Relaxed crystal structures

NiMnO2(OH) (Cmc21), relaxed in r2SCAN+U:
{"group": "Cmc2_1", "cell": {"a": 2.866, "b": 14.622, "c": 5.282}, "sites": [["Ni", "4a", 0, 0.0015, 0], ["Mn", "4a", 0, 0.3058, 0.2633], ["O", "4a", 0, 0.1059, 0.7442], ["O", "4a", 0, 0.2735, 0.8617], ["O", "4a", 0, 0.4481, 0.7519], ["H", "4a", 0, 0.38, 0.7772]]}

MnO2 (Fd-3m), relaxed in BEEF-vdW:
{"group": "Fd-3m", "origin": 2, "cell": {"a": 8.137}, "sites": [["Mn", "16d", 0.5, 0.5, 0.5], ["O", "32e", 0.2643, 0.2643, 0.2643]]}

MnTaO3F (Cc), relaxed in r2SCAN+U:
{"group": "Cc", "cell": {"a": 6.497, "b": 9.533, "c": 5.858, "beta": 124.37}, "sites": [["Mn", "4a", 0, 0.8713, 0], ["Ta", "4a", 0.4784, 0.8976, 1.0353], ["O", "4a", 0.1754, 0.018, 0.3178], ["O", "4a", 0.6328, 0.0353, 0.3247], ["F", "4a", 0.3267, 0.7289, 0.7159], ["O", "4a", 0.8774, 0.7228, 0.7012]]}

MnTeO3 (Cc), relaxed in r2SCAN+U:
{"group": "Cc", "cell": {"a": 7.253, "b": 10.207, "c": 5.749, "beta": 132.71}, "sites": [["Mn", "4a", 0, 0.9045, 0], ["Te", "4a", 0.5192, 0.8707, 0.1781], ["O", "4a", 0.2175, 0.0393, 0.3746], ["O", "4a", 0.7116, -0.0033, 0.5085], ["O", "4a", 0.8564, 0.7192, 0.7867]]}

MnSeO3 (Ima2), relaxed in r2SCAN+U:
{"group": "Ima2", "cell": {"a": 5.396, "b": 9.239, "c": 6.238}, "sites": [["Mn", "4b", 0.25, 0.1686, 0], ["Se", "4b", 0.25, 0.6428, 0.1981], ["O", "4b", 0.25, 0.5492, 0.4295], ["O", "8c", 0.0036, 0.2493, 0.247]]}

MnSeO3 (Cc), relaxed in r2SCAN+U:
{"group": "Cc", "cell": {"a": 7.312, "b": 8.014, "c": 5.627, "beta": 112.17}, "sites": [["Mn", "4a", 0, 0.1024, 0], ["Se", "4a", 0.1126, 0.3082, 0.5478], ["O", "4a", 0.1256, 0.1284, 0.7212], ["O", "4a", 0.2016, 0.2444, 0.3211], ["O", "4a", 0.3261, 0.4044, 0.738]]}

MnSbO2F (Cc), relaxed in r2SCAN+U:
{"group": "Cc", "cell": {"a": 7.134, "b": 10.417, "c": 5.502, "beta": 132.05}, "sites": [["Mn", "4a", 0, 0.9024, 0], ["Sb", "4a", 0.5217, 0.8823, 0.1078], ["O", "4a", 0.1878, 0.0489, 0.3376], ["O", "4a", 0.6821, 0.9983, 0.4959], ["F", "4a", 0.8186, 0.726, 0.8224]]}

MnSbO2(OH) (Cc), relaxed in BEEF-vdW:
{"group": "Cc", "cell": {"a": 7.87, "b": 10.878, "c": 5.85, "beta": 135.77}, "sites": [["Mn", "4a", 0, 0.9018, 0], ["Sb", "4a", 0.4878, 0.8901, 0.1341], ["O", "4a", 0.1581, 0.0402, 0.3419], ["O", "4a", 0.6414, 0.9852, 0.5444], ["O", "4a", 0.3236, 0.7739, 0.3485], ["H", "4a", 0.4469, 0.8173, 0.5527]]}

MnSbO2(OH) (Cc), relaxed in r2SCAN+U:
{"group": "Cc", "cell": {"a": 6.716, "b": 10.368, "c": 5.682, "beta": 128.39}, "sites": [["Mn", "4a", 0, 0.8989, 0], ["Sb", "4a", 0.5036, 0.8778, 0.0615], ["O", "4a", 0.1582, 0.059, 0.2903], ["O", "4a", 0.6298, 0.0307, 0.3339], ["O", "4a", 0.3572, 0.7954, 0.3237], ["H", "4a", 0.4524, 0.8481, 0.5051]]}

MnAsO2(OH) (Cc), relaxed in BEEF-vdW:
{"group": "Cc", "cell": {"a": 6.599, "b": 10.775, "c": 5.574, "beta": 127.21}, "sites": [["Mn", "4a", 0, 0.89, 0], ["As", "4a", 0.4882, 0.9005, 0.0292], ["O", "4a", 0.1697, 0.0537, 0.2922], ["O", "4a", 0.619, 0.0259, 0.3298], ["O", "4a", 0.3187, 0.7826, 0.3308], ["H", "4a", 0.431, 0.8354, 0.5028]]}

MnScO2F (Cc), relaxed in BEEF-vdW:
{"group": "Cc", "cell": {"a": 9.368, "b": 5.538, "c": 5.835, "beta": 123.84}, "sites": [["Mn", "4a", 0.286, 0.2879, 0.858], ["Sc", "4a", 0.0198, 0.2186, -0.0006], ["F", "4a", 0.9308, 0.4279, 0.2139], ["O", "4a", 0.0591, 0.9023, 0.1963], ["O", "4a", 0.2595, 0.3726, 0.1998]]}

MnSeO3 (Cc), relaxed in r2SCAN+U:
{"group": "Cc", "cell": {"a": 9.865, "b": 5.253, "c": 6.07, "beta": 123.31}, "sites": [["Mn", "4a", 0.295, 0.2285, 0.915], ["Se", "4a", 0.984, 0.2181, 0.0439], ["O", "4a", 0.8983, 0.3884, 0.1845], ["O", "4a", 0.0555, 0.9308, 0.2051], ["O", "4a", 0.8038, 0.1041, 0.7756]]}

BiMnO2(OH) (Cc), relaxed in BEEF-vdW:
{"group": "Cc", "cell": {"a": 6.927, "b": 10.532, "c": 5.951, "beta": 128.72}, "sites": [["Mn", "4a", 0, 0.9018, 0], ["Bi", "4a", 0.5048, 0.8746, 0.0642], ["O", "4a", 0.134, 0.0641, 0.2738], ["O", "4a", 0.6319, 0.043, 0.3186], ["O", "4a", 0.345, 0.7953, 0.3211], ["H", "4a", 0.4441, 0.8466, 0.4965]]}

MnSbO2(OH) (Cc), relaxed in r2SCAN+U:
{"group": "Cc", "cell": {"a": 7.013, "b": 10.387, "c": 5.614, "beta": 130.7}, "sites": [["Mn", "4a", 0, 0.9087, 0], ["Sb", "4a", 0.527, 0.877, 0.1321], ["O", "4a", 0.1974, 0.0486, 0.3481], ["O", "4a", 0.685, 1.0042, 0.4852], ["O", "4a", 0.3476, 0.7836, 0.3403], ["H", "4a", 0.4427, 0.8305, 0.5359]]}
